Relaxed structures from a DFT study of Mo((CH3)3CN)2(N(CH3)2)(NH) adsorbed on Mo/N-terminated β-Mo2N(001)

They can include metastable forms and reference structures, such as a clean host or a free molecule. Learned potentials proposed many of the starting structures, and made any amorphous part.

A slab (C10H25Mo109N58), relaxed in rev-vdW-DF2 with the first 108 atoms held:
202
Lattice="12.7318 0 0 0 12.7318 0 0 0 27.5" pbc="T T F"
Mo 2.132 0 6
Mo 6.376 0 6
Mo 10.62 0 6
Mo 2.132 4.244 6
Mo 6.376 4.244 6
Mo 10.62 4.244 6
Mo 2.132 8.488 6
Mo 6.376 8.488 6
Mo 10.62 8.488 6
N 0.01 0 6.094
N 4.254 0 6.094
N 8.498 0 6.094
N 0.01 4.244 6.094
N 4.254 4.244 6.094
N 8.498 4.244 6.094
N 0.01 8.488 6.094
N 4.254 8.488 6.094
N 8.498 8.488 6.094
Mo 0.01 2.122 6.189
Mo 4.254 2.122 6.189
Mo 8.498 2.122 6.189
Mo 0.01 6.366 6.189
Mo 4.254 6.366 6.189
Mo 8.498 6.366 6.189
Mo 0.01 10.61 6.189
Mo 4.254 10.61 6.189
Mo 8.498 10.61 6.189
Mo 2.132 2.122 7.997
Mo 6.376 2.122 7.997
Mo 10.62 2.122 7.997
Mo 2.132 6.366 7.997
Mo 6.376 6.366 7.997
Mo 10.62 6.366 7.997
Mo 2.132 10.61 7.997
Mo 6.376 10.61 7.997
Mo 10.62 10.61 7.997
N 2.132 0 8.091
N 6.376 0 8.091
N 10.62 0 8.091
N 2.132 4.244 8.091
N 6.376 4.244 8.091
N 10.62 4.244 8.091
N 2.132 8.488 8.091
N 6.376 8.488 8.091
N 10.62 8.488 8.091
Mo 0.01 0 8.185
Mo 4.254 0 8.185
Mo 8.498 0 8.185
Mo 0.01 4.244 8.185
Mo 4.254 4.244 8.185
Mo 8.498 4.244 8.185
Mo 0.01 8.488 8.185
Mo 4.254 8.488 8.185
Mo 8.498 8.488 8.185
Mo 0.01 2.122 9.993
Mo 4.254 2.122 9.993
Mo 8.498 2.122 9.993
Mo 0.01 6.366 9.993
Mo 4.254 6.366 9.993
Mo 8.498 6.366 9.993
Mo 0.01 10.61 9.993
Mo 4.254 10.61 9.993
Mo 8.498 10.61 9.993
N 2.132 2.122 10.088
N 6.376 2.122 10.088
N 10.62 2.122 10.088
N 2.132 6.366 10.088
N 6.376 6.366 10.088
N 10.62 6.366 10.088
N 2.132 10.61 10.088
N 6.376 10.61 10.088
N 10.62 10.61 10.088
Mo 2.132 0 10.182
Mo 6.376 0 10.182
Mo 10.62 0 10.182
Mo 2.132 4.244 10.182
Mo 6.376 4.244 10.182
Mo 10.62 4.244 10.182
Mo 2.132 8.488 10.182
Mo 6.376 8.488 10.182
Mo 10.62 8.488 10.182
Mo 0.01 0 11.99
Mo 4.254 0 11.99
Mo 8.498 0 11.99
Mo 0.01 4.244 11.99
Mo 4.254 4.244 11.99
Mo 8.498 4.244 11.99
Mo 0.01 8.488 11.99
Mo 4.254 8.488 11.99
Mo 8.498 8.488 11.99
N 0.01 2.122 12.084
N 4.254 2.122 12.084
N 8.498 2.122 12.084
N 0.01 6.366 12.084
N 4.254 6.366 12.084
N 8.498 6.366 12.084
N 0.01 10.61 12.084
N 4.254 10.61 12.084
N 8.498 10.61 12.084
Mo 2.132 2.122 12.178
Mo 6.376 2.122 12.178
Mo 10.62 2.122 12.178
Mo 2.132 6.366 12.178
Mo 6.376 6.366 12.178
Mo 10.62 6.366 12.178
Mo 2.132 10.61 12.178
Mo 6.376 10.61 12.178
Mo 10.62 10.61 12.178
N 8.495 0 14.041
N 4.253 4.249 14.033
Mo 6.382 4.234 14.028
N 0.021 4.251 14.043
N 0.009 8.484 14.044
N 4.245 8.484 14.044
N 0.009 -0.001 14.056
N 4.254 0 14.059
N 8.495 4.245 14.052
Mo 10.611 4.242 14.078
Mo 6.383 8.518 14.072
N 8.49 8.487 14.054
Mo 10.604 8.493 14.078
Mo 2.132 12.728 14.143
Mo 10.624 12.727 14.144
Mo 2.147 4.25 14.166
Mo 0.051 6.367 14.249
Mo 4.204 6.366 14.248
Mo 2.126 8.479 14.159
Mo 6.37 12.723 14.154
Mo 0 2.122 14.253
Mo 4.27 2.127 14.26
Mo 8.495 2.133 14.254
Mo 8.496 6.361 14.256
Mo 4.272 10.612 14.258
Mo 8.49 10.613 14.256
Mo 12.725 10.61 14.256
Mo 6.375 2.124 15.943
Mo 10.634 2.12 15.947
Mo 8.5 0.028 16.02
Mo 2.126 2.101 15.967
Mo 0.039 4.218 16.037
Mo 2.11 6.373 15.956
Mo 0.061 8.511 16.042
Mo 4.207 8.501 16.038
Mo 2.132 10.622 15.961
Mo 6.377 10.612 15.971
Mo 10.624 10.606 15.954
Mo 0.002 0.005 16.053
Mo 4.261 0.014 16.053
Mo 4.205 4.246 16.06
N 6.342 4.19 16.13
Mo 10.585 6.361 16.083
N 10.66 4.208 16.181
Mo 8.517 4.314 16.231
Mo 6.398 6.348 16.153
Mo 8.484 8.399 16.213
N 6.324 8.539 16.184
N 10.659 8.517 16.172
N 6.381 0.015 16.318
N 10.617 0.006 16.307
N 2.112 4.235 16.334
N 2.132 12.726 16.299
N 2.134 8.489 16.359
H 3.866 5.118 18.016
N 6.43 6.289 18.131
Mo 8.405 6.409 18.061
H 7.127 10.869 18.096
N 8.516 4.399 18.171
N 8.503 8.405 18.198
H 9.571 10.889 18.185
N 10.658 6.329 18.28
H 5.205 3.89 18.4
H 10.923 8.414 18.498
H 10.77 4.224 18.56
H 12.353 5.082 18.616
H 12.44 7.45 18.611
H 4.071 7.459 18.654
C 4.6 4.734 18.77
H 6.176 9.469 18.756
H 8.542 3.681 18.901
C 11.27 5.139 18.886
C 11.353 7.482 18.866
C 6.989 10.177 18.961
C 5.499 5.909 19.199
C 8.319 9.438 19.22
C 9.456 10.477 19.21
H 10.415 10.055 19.537
H 3.986 4.36 19.605
C 4.608 7.109 19.556
H 6.703 10.819 19.81
H 9.214 11.326 19.87
H 11.221 5.2 19.992
H 11.285 7.465 19.972
H 5.203 7.944 19.95
H 6.801 4.5 20.239
H 3.854 6.83 20.31
C 6.286 5.449 20.442
C 8.26 8.797 20.618
H 7.039 6.196 20.733
H 7.356 8.181 20.721
H 9.143 8.162 20.787
H 5.609 5.302 21.298
H 8.235 9.567 21.404

A slab (C10H25Mo109N58), relaxed in rev-vdW-DF2 with the first 108 atoms held:
202
Lattice="12.7318 0 0 0 12.7318 0 0 0 27.5" pbc="T T F"
Mo 2.132 0 6
Mo 6.376 0 6
Mo 10.62 0 6
Mo 2.132 4.244 6
Mo 6.376 4.244 6
Mo 10.62 4.244 6
Mo 2.132 8.488 6
Mo 6.376 8.488 6
Mo 10.62 8.488 6
N 0.01 0 6.094
N 4.254 0 6.094
N 8.498 0 6.094
N 0.01 4.244 6.094
N 4.254 4.244 6.094
N 8.498 4.244 6.094
N 0.01 8.488 6.094
N 4.254 8.488 6.094
N 8.498 8.488 6.094
Mo 0.01 2.122 6.189
Mo 4.254 2.122 6.189
Mo 8.498 2.122 6.189
Mo 0.01 6.366 6.189
Mo 4.254 6.366 6.189
Mo 8.498 6.366 6.189
Mo 0.01 10.61 6.189
Mo 4.254 10.61 6.189
Mo 8.498 10.61 6.189
Mo 2.132 2.122 7.997
Mo 6.376 2.122 7.997
Mo 10.62 2.122 7.997
Mo 2.132 6.366 7.997
Mo 6.376 6.366 7.997
Mo 10.62 6.366 7.997
Mo 2.132 10.61 7.997
Mo 6.376 10.61 7.997
Mo 10.62 10.61 7.997
N 2.132 0 8.091
N 6.376 0 8.091
N 10.62 0 8.091
N 2.132 4.244 8.091
N 6.376 4.244 8.091
N 10.62 4.244 8.091
N 2.132 8.488 8.091
N 6.376 8.488 8.091
N 10.62 8.488 8.091
Mo 0.01 0 8.185
Mo 4.254 0 8.185
Mo 8.498 0 8.185
Mo 0.01 4.244 8.185
Mo 4.254 4.244 8.185
Mo 8.498 4.244 8.185
Mo 0.01 8.488 8.185
Mo 4.254 8.488 8.185
Mo 8.498 8.488 8.185
Mo 0.01 2.122 9.993
Mo 4.254 2.122 9.993
Mo 8.498 2.122 9.993
Mo 0.01 6.366 9.993
Mo 4.254 6.366 9.993
Mo 8.498 6.366 9.993
Mo 0.01 10.61 9.993
Mo 4.254 10.61 9.993
Mo 8.498 10.61 9.993
N 2.132 2.122 10.088
N 6.376 2.122 10.088
N 10.62 2.122 10.088
N 2.132 6.366 10.088
N 6.376 6.366 10.088
N 10.62 6.366 10.088
N 2.132 10.61 10.088
N 6.376 10.61 10.088
N 10.62 10.61 10.088
Mo 2.132 0 10.182
Mo 6.376 0 10.182
Mo 10.62 0 10.182
Mo 2.132 4.244 10.182
Mo 6.376 4.244 10.182
Mo 10.62 4.244 10.182
Mo 2.132 8.488 10.182
Mo 6.376 8.488 10.182
Mo 10.62 8.488 10.182
Mo 0.01 0 11.99
Mo 4.254 0 11.99
Mo 8.498 0 11.99
Mo 0.01 4.244 11.99
Mo 4.254 4.244 11.99
Mo 8.498 4.244 11.99
Mo 0.01 8.488 11.99
Mo 4.254 8.488 11.99
Mo 8.498 8.488 11.99
N 0.01 2.122 12.084
N 4.254 2.122 12.084
N 8.498 2.122 12.084
N 0.01 6.366 12.084
N 4.254 6.366 12.084
N 8.498 6.366 12.084
N 0.01 10.61 12.084
N 4.254 10.61 12.084
N 8.498 10.61 12.084
Mo 2.132 2.122 12.178
Mo 6.376 2.122 12.178
Mo 10.62 2.122 12.178
Mo 2.132 6.366 12.178
Mo 6.376 6.366 12.178
Mo 10.62 6.366 12.178
Mo 2.132 10.61 12.178
Mo 6.376 10.61 12.178
Mo 10.62 10.61 12.178
N 4.263 0.003 14.042
N 8.496 0.006 14.043
N 4.263 4.241 14.042
N 8.496 4.238 14.043
N 0.013 8.488 14.043
N 0.014 -0.001 14.056
N 0.014 4.245 14.056
Mo 2.125 4.271 14.064
Mo 10.632 4.253 14.06
N 4.252 8.488 14.059
Mo 6.378 8.488 14.141
N 8.499 8.488 14.059
Mo 10.615 8.488 14.149
Mo 2.125 12.705 14.065
Mo 10.632 12.723 14.06
Mo 6.382 0.007 14.158
Mo 4.306 2.122 14.245
Mo 8.452 2.122 14.249
Mo 6.382 4.237 14.158
Mo 2.138 8.488 14.162
Mo 0.011 2.122 14.254
Mo 0.013 6.364 14.257
Mo 4.235 6.369 14.255
Mo 8.514 6.366 14.258
Mo 0.014 10.612 14.257
Mo 4.235 10.607 14.255
Mo 8.514 10.61 14.258
Mo 10.607 6.361 15.95
Mo 10.607 10.615 15.95
Mo 6.361 2.122 15.966
Mo 4.307 4.263 16.037
Mo 8.442 4.266 16.043
Mo 2.134 6.364 15.969
Mo 6.371 6.38 15.962
Mo 0.001 8.488 16.02
Mo 2.134 10.612 15.969
Mo 6.371 10.595 15.962
Mo 4.307 12.713 16.036
Mo 8.442 12.71 16.043
Mo 2.102 2.122 16.144
Mo 10.651 2.122 16.061
Mo 4.256 8.488 16.054
Mo 8.51 8.488 16.056
Mo 0.017 0.075 16.224
Mo 0.017 4.169 16.224
N 2.179 4.291 16.173
N 10.578 4.276 16.153
N 2.179 12.684 16.173
N 10.578 12.699 16.153
N 2.128 8.488 16.322
N 6.38 8.488 16.298
N 10.623 8.488 16.317
N 6.371 4.246 16.357
N 6.371 12.73 16.357
Mo 0.059 2.122 18.044
N 2.022 2.122 18.105
N 0.008 0.108 18.187
N 0.008 4.136 18.187
H 1.64 6.412 18.214
H 1.638 10.562 18.212
N 10.549 2.122 18.254
H 10.369 0.027 18.502
H 8.804 0.928 18.532
H 8.803 3.315 18.53
H 10.368 4.216 18.502
H 11.922 6.693 18.464
H 11.919 10.285 18.47
C 9.882 0.947 18.83
H 2.788 2.123 18.785
C 9.881 3.296 18.829
H 2.466 4.907 18.795
H 2.468 12.067 18.789
C 1.719 5.672 19.046
C 1.72 11.303 19.044
C 0.336 5.039 19.291
C 0.339 11.938 19.292
C 12.03 6.166 19.431
C 12.031 10.813 19.436
H 11.045 5.783 19.733
H 11.048 11.198 19.741
H 9.898 0.99 19.937
H 9.896 3.253 19.937
H 2.063 6.244 19.922
H 2.066 10.732 19.919
H 12.355 6.903 20.184
H 12.358 10.076 20.189
H 1.197 0.781 20.539
H 1.189 3.466 20.544
C 0.4 0.022 20.597
C 0.392 4.225 20.598
H 12.171 0.532 20.775
H 12.162 3.717 20.774
H 0.598 4.872 21.465
H 0.607 12.109 21.465

A slab (C10H25Mo109N58), relaxed in rev-vdW-DF2 with the first 108 atoms held:
202
Lattice="12.7318 0 0 0 12.7318 0 0 0 27.5" pbc="T T F"
Mo 2.132 0 6
Mo 6.376 0 6
Mo 10.62 0 6
Mo 2.132 4.244 6
Mo 6.376 4.244 6
Mo 10.62 4.244 6
Mo 2.132 8.488 6
Mo 6.376 8.488 6
Mo 10.62 8.488 6
N 0.01 0 6.094
N 4.254 0 6.094
N 8.498 0 6.094
N 0.01 4.244 6.094
N 4.254 4.244 6.094
N 8.498 4.244 6.094
N 0.01 8.488 6.094
N 4.254 8.488 6.094
N 8.498 8.488 6.094
Mo 0.01 2.122 6.189
Mo 4.254 2.122 6.189
Mo 8.498 2.122 6.189
Mo 0.01 6.366 6.189
Mo 4.254 6.366 6.189
Mo 8.498 6.366 6.189
Mo 0.01 10.61 6.189
Mo 4.254 10.61 6.189
Mo 8.498 10.61 6.189
Mo 2.132 2.122 7.997
Mo 6.376 2.122 7.997
Mo 10.62 2.122 7.997
Mo 2.132 6.366 7.997
Mo 6.376 6.366 7.997
Mo 10.62 6.366 7.997
Mo 2.132 10.61 7.997
Mo 6.376 10.61 7.997
Mo 10.62 10.61 7.997
N 2.132 0 8.091
N 6.376 0 8.091
N 10.62 0 8.091
N 2.132 4.244 8.091
N 6.376 4.244 8.091
N 10.62 4.244 8.091
N 2.132 8.488 8.091
N 6.376 8.488 8.091
N 10.62 8.488 8.091
Mo 0.01 0 8.185
Mo 4.254 0 8.185
Mo 8.498 0 8.185
Mo 0.01 4.244 8.185
Mo 4.254 4.244 8.185
Mo 8.498 4.244 8.185
Mo 0.01 8.488 8.185
Mo 4.254 8.488 8.185
Mo 8.498 8.488 8.185
Mo 0.01 2.122 9.993
Mo 4.254 2.122 9.993
Mo 8.498 2.122 9.993
Mo 0.01 6.366 9.993
Mo 4.254 6.366 9.993
Mo 8.498 6.366 9.993
Mo 0.01 10.61 9.993
Mo 4.254 10.61 9.993
Mo 8.498 10.61 9.993
N 2.132 2.122 10.088
N 6.376 2.122 10.088
N 10.62 2.122 10.088
N 2.132 6.366 10.088
N 6.376 6.366 10.088
N 10.62 6.366 10.088
N 2.132 10.61 10.088
N 6.376 10.61 10.088
N 10.62 10.61 10.088
Mo 2.132 0 10.182
Mo 6.376 0 10.182
Mo 10.62 0 10.182
Mo 2.132 4.244 10.182
Mo 6.376 4.244 10.182
Mo 10.62 4.244 10.182
Mo 2.132 8.488 10.182
Mo 6.376 8.488 10.182
Mo 10.62 8.488 10.182
Mo 0.01 0 11.99
Mo 4.254 0 11.99
Mo 8.498 0 11.99
Mo 0.01 4.244 11.99
Mo 4.254 4.244 11.99
Mo 8.498 4.244 11.99
Mo 0.01 8.488 11.99
Mo 4.254 8.488 11.99
Mo 8.498 8.488 11.99
N 0.01 2.122 12.084
N 4.254 2.122 12.084
N 8.498 2.122 12.084
N 0.01 6.366 12.084
N 4.254 6.366 12.084
N 8.498 6.366 12.084
N 0.01 10.61 12.084
N 4.254 10.61 12.084
N 8.498 10.61 12.084
Mo 2.132 2.122 12.178
Mo 6.376 2.122 12.178
Mo 10.62 2.122 12.178
Mo 2.132 6.366 12.178
Mo 6.376 6.366 12.178
Mo 10.62 6.366 12.178
Mo 2.132 10.61 12.178
Mo 6.376 10.61 12.178
Mo 10.62 10.61 12.178
Mo 10.625 4.247 13.892
N 0.013 0.005 14.045
N 8.498 0.006 14.045
N 4.275 4.233 14.041
N 0.012 8.485 14.044
N 8.499 8.484 14.046
N 4.254 0.003 14.066
Mo 2.131 4.238 14.058
N 8.525 4.234 14.069
N 12.721 4.237 14.086
N 4.255 8.485 14.062
Mo 6.378 8.479 14.149
Mo 10.619 8.511 14.116
Mo 10.619 12.705 14.086
Mo 2.127 0.026 14.167
Mo 6.379 0.029 14.165
Mo 0.071 2.137 14.247
Mo 6.407 4.22 14.183
Mo 2.128 8.48 14.151
Mo 4.261 2.112 14.26
Mo 8.436 2.128 14.262
Mo 0.019 6.338 14.261
Mo 4.245 6.371 14.25
Mo 8.483 6.35 14.258
Mo 4.255 10.606 14.252
Mo 8.52 10.605 14.252
Mo 12.722 10.606 14.256
Mo 2.169 6.365 15.942
Mo 2.147 2.125 15.975
Mo 6.37 2.094 15.998
Mo 4.248 4.265 16.025
N 10.532 4.284 15.99
Mo 6.35 6.392 15.959
Mo 10.645 6.393 15.96
Mo 0.011 8.502 16.037
Mo 8.477 8.51 16.038
Mo 2.15 10.608 15.963
Mo 6.366 10.606 15.96
Mo 10.632 10.604 15.971
Mo 0.001 12.705 16.034
Mo 8.489 12.679 16.035
Mo 10.65 2.081 16.139
Mo 4.234 8.509 16.06
Mo 4.239 12.671 16.06
N 2.132 4.256 16.171
Mo 8.333 4.259 16.236
N 10.61 8.52 16.248
N 10.611 12.668 16.236
Mo 12.73 4.217 16.281
N 6.264 4.251 16.345
N 2.119 8.491 16.319
N 6.361 8.492 16.319
N 2.117 12.725 16.328
N 6.368 12.718 16.33
Mo 10.77 3.957 18.007
N 10.648 2.009 18.093
N 8.645 4.152 18.131
H 2.378 2.579 18.212
N 0.02 4.094 18.234
N 10.695 6.316 18.153
H 0.065 6.539 18.313
H 6.433 2.465 18.38
H 8.6 6.526 18.39
H 11.849 8.066 18.534
H 2.532 5.051 18.623
H 9.546 8.048 18.605
H 0.885 1.663 18.723
C 11.877 6.966 18.729
H 10.63 1.229 18.763
H 8.004 1.663 18.78
H 6.118 4.911 18.783
C 9.53 6.949 18.784
C 1.619 2.427 19.02
C 7.256 2.389 19.127
C 0.918 3.762 19.34
C 7.898 3.776 19.337
C 6.786 4.794 19.649
C 1.976 4.857 19.556
H 11.902 6.855 19.833
H 2.194 2.053 19.882
H 1.513 5.798 19.887
H 7.202 5.779 19.906
H 9.546 6.814 19.885
H 6.789 2.015 20.054
H 2.702 4.544 20.325
H 9.63 2.919 20.365
H 12.113 2.751 20.516
C 8.87 3.702 20.529
H 6.184 4.447 20.504
C 0.088 3.589 20.625
H 9.373 4.671 20.676
H 12.253 4.51 20.84
H 0.732 3.379 21.492
H 8.344 3.455 21.465

A slab (C10H25Mo109N58), relaxed in rev-vdW-DF2 with the first 108 atoms held:
202
Lattice="12.7318 0 0 0 12.7318 0 0 0 27.5" pbc="T T F"
Mo 2.132 0 6
Mo 6.376 0 6
Mo 10.62 0 6
Mo 2.132 4.244 6
Mo 6.376 4.244 6
Mo 10.62 4.244 6
Mo 2.132 8.488 6
Mo 6.376 8.488 6
Mo 10.62 8.488 6
N 0.01 0 6.094
N 4.254 0 6.094
N 8.498 0 6.094
N 0.01 4.244 6.094
N 4.254 4.244 6.094
N 8.498 4.244 6.094
N 0.01 8.488 6.094
N 4.254 8.488 6.094
N 8.498 8.488 6.094
Mo 0.01 2.122 6.189
Mo 4.254 2.122 6.189
Mo 8.498 2.122 6.189
Mo 0.01 6.366 6.189
Mo 4.254 6.366 6.189
Mo 8.498 6.366 6.189
Mo 0.01 10.61 6.189
Mo 4.254 10.61 6.189
Mo 8.498 10.61 6.189
Mo 2.132 2.122 7.997
Mo 6.376 2.122 7.997
Mo 10.62 2.122 7.997
Mo 2.132 6.366 7.997
Mo 6.376 6.366 7.997
Mo 10.62 6.366 7.997
Mo 2.132 10.61 7.997
Mo 6.376 10.61 7.997
Mo 10.62 10.61 7.997
N 2.132 0 8.091
N 6.376 0 8.091
N 10.62 0 8.091
N 2.132 4.244 8.091
N 6.376 4.244 8.091
N 10.62 4.244 8.091
N 2.132 8.488 8.091
N 6.376 8.488 8.091
N 10.62 8.488 8.091
Mo 0.01 0 8.185
Mo 4.254 0 8.185
Mo 8.498 0 8.185
Mo 0.01 4.244 8.185
Mo 4.254 4.244 8.185
Mo 8.498 4.244 8.185
Mo 0.01 8.488 8.185
Mo 4.254 8.488 8.185
Mo 8.498 8.488 8.185
Mo 0.01 2.122 9.993
Mo 4.254 2.122 9.993
Mo 8.498 2.122 9.993
Mo 0.01 6.366 9.993
Mo 4.254 6.366 9.993
Mo 8.498 6.366 9.993
Mo 0.01 10.61 9.993
Mo 4.254 10.61 9.993
Mo 8.498 10.61 9.993
N 2.132 2.122 10.088
N 6.376 2.122 10.088
N 10.62 2.122 10.088
N 2.132 6.366 10.088
N 6.376 6.366 10.088
N 10.62 6.366 10.088
N 2.132 10.61 10.088
N 6.376 10.61 10.088
N 10.62 10.61 10.088
Mo 2.132 0 10.182
Mo 6.376 0 10.182
Mo 10.62 0 10.182
Mo 2.132 4.244 10.182
Mo 6.376 4.244 10.182
Mo 10.62 4.244 10.182
Mo 2.132 8.488 10.182
Mo 6.376 8.488 10.182
Mo 10.62 8.488 10.182
Mo 0.01 0 11.99
Mo 4.254 0 11.99
Mo 8.498 0 11.99
Mo 0.01 4.244 11.99
Mo 4.254 4.244 11.99
Mo 8.498 4.244 11.99
Mo 0.01 8.488 11.99
Mo 4.254 8.488 11.99
Mo 8.498 8.488 11.99
N 0.01 2.122 12.084
N 4.254 2.122 12.084
N 8.498 2.122 12.084
N 0.01 6.366 12.084
N 4.254 6.366 12.084
N 8.498 6.366 12.084
N 0.01 10.61 12.084
N 4.254 10.61 12.084
N 8.498 10.61 12.084
Mo 2.132 2.122 12.178
Mo 6.376 2.122 12.178
Mo 10.62 2.122 12.178
Mo 2.132 6.366 12.178
Mo 6.376 6.366 12.178
Mo 10.62 6.366 12.178
Mo 2.132 10.61 12.178
Mo 6.376 10.61 12.178
Mo 10.62 10.61 12.178
Mo 6.383 0.007 14.043
N 8.498 0.004 14.043
Mo 10.613 0.007 14.041
N 8.498 4.246 14.046
N 8.498 8.489 14.023
N 0.015 12.725 14.041
N 4.248 12.725 14.041
N 0.009 4.244 14.056
Mo 2.132 4.245 14.142
N 4.255 4.245 14.056
Mo 6.373 4.243 14.149
Mo 10.622 4.244 14.149
N 0.005 8.493 14.052
N 4.259 8.493 14.052
Mo 6.409 8.467 14.104
Mo 10.586 8.467 14.105
Mo 2.132 8.499 14.162
Mo 2.132 12.722 14.176
Mo 4.269 2.121 14.257
Mo 8.498 2.12 14.255
Mo 12.727 2.121 14.257
Mo 4.28 6.366 14.259
Mo 8.498 6.355 14.26
Mo 12.716 6.365 14.259
Mo 0.048 10.608 14.253
Mo 4.216 10.608 14.253
Mo 8.498 10.627 14.252
Mo 6.364 2.123 15.946
Mo 10.631 2.123 15.946
Mo 2.132 2.138 15.964
Mo 8.498 4.231 16.033
Mo 2.132 6.354 15.959
Mo 6.36 6.353 15.967
Mo 10.636 6.353 15.967
Mo 0.051 8.47 16.044
Mo 4.212 8.47 16.045
Mo 2.132 10.601 15.955
Mo 0.045 0.015 16.054
Mo 4.219 0.015 16.054
Mo 0.003 4.237 16.052
Mo 4.261 4.237 16.052
Mo 8.499 8.565 16.133
N 6.336 0.045 16.153
N 10.659 0.045 16.151
N 6.339 8.423 16.208
N 10.657 8.423 16.209
Mo 6.404 10.617 16.189
Mo 10.593 10.619 16.188
Mo 8.496 12.677 16.204
N 2.132 0.002 16.344
N 2.132 4.246 16.294
N 6.379 4.233 16.322
N 10.617 4.232 16.322
N 2.132 8.483 16.355
Mo 8.498 10.649 18.044
N 8.498 12.644 18.139
N 6.495 10.626 18.177
N 10.501 10.628 18.176
H 0.132 12.213 18.225
H 4.133 12.203 18.221
N 8.499 8.405 18.298
H 6.405 8.224 18.539
H 10.593 8.226 18.541
H 0.336 9.79 18.471
H 3.931 9.778 18.47
H 7.309 6.672 18.635
H 9.69 6.673 18.635
H 5.661 0.346 18.707
H 11.331 0.351 18.702
H 8.496 0.618 18.88
C 7.325 7.756 18.893
C 9.673 7.757 18.894
C 4.917 12.329 19.009
C 12.075 12.336 19.008
C 5.574 10.96 19.27
C 11.42 10.966 19.269
C 4.464 9.907 19.432
C 12.532 9.916 19.432
H 4.864 8.935 19.749
H 12.135 8.942 19.747
H 4.373 12.695 19.895
H 12.612 12.705 19.897
H 7.359 7.819 20
H 9.637 7.82 20
H 0.537 10.245 20.183
H 3.725 10.235 20.182
H 7.126 11.863 20.514
H 9.864 11.866 20.51
C 6.387 11.049 20.576
C 10.605 11.054 20.574
H 6.916 10.1 20.759
H 10.077 10.104 20.756
H 5.734 11.246 21.441
H 11.255 11.253 21.44
